Relaxed structures: Im-3m Ta(110) on R-3 CaSnO3(10-14)

6 cells of Ta(110) on 1 of CaSnO3(10-14), with [1-1-1] along [1-210]; the film is strained by +0.9% and −3.5% in the plane and +1.5% along its normal. The learned potential PET-MAD placed the film on the substrate, for up to three pairs of terminations. DFT then relaxed up to 6 Å on each side of the interface, with the rest of the substrate held and the rest of the film rigid, and the same atoms of each slab alone.

The strained slab of Im-3m Ta(110) alone (Ta30), relaxed in r2SCAN+rVV10:
30
Lattice="5.5036 0 0 0 8.1387 0 0 0 22.4" pbc="T T F"
Ta 0.951 0.434 6.592
Ta 3.703 0.435 6.592
Ta 0.034 3.147 6.592
Ta 2.786 3.148 6.592
Ta 1.869 5.861 6.592
Ta 4.62 5.861 6.592
Ta 1.869 1.791 8.857
Ta 4.621 1.791 8.857
Ta 0.952 4.504 8.857
Ta 3.704 4.504 8.857
Ta 0.035 7.217 8.857
Ta 2.786 7.217 8.857
Ta 0.952 0.435 11.201
Ta 3.704 0.435 11.201
Ta 0.035 3.148 11.201
Ta 2.786 3.148 11.201
Ta 1.869 5.861 11.201
Ta 4.621 5.861 11.201
Ta 1.872 1.79 13.589
Ta 4.624 1.79 13.589
Ta 0.955 4.503 13.589
Ta 3.707 4.503 13.589
Ta 0.038 7.216 13.589
Ta 2.789 7.216 13.589
Ta 0.957 0.433 15.83
Ta 3.709 0.433 15.83
Ta 0.04 3.146 15.83
Ta 2.792 3.146 15.83
Ta 1.874 5.859 15.83
Ta 4.626 5.859 15.83
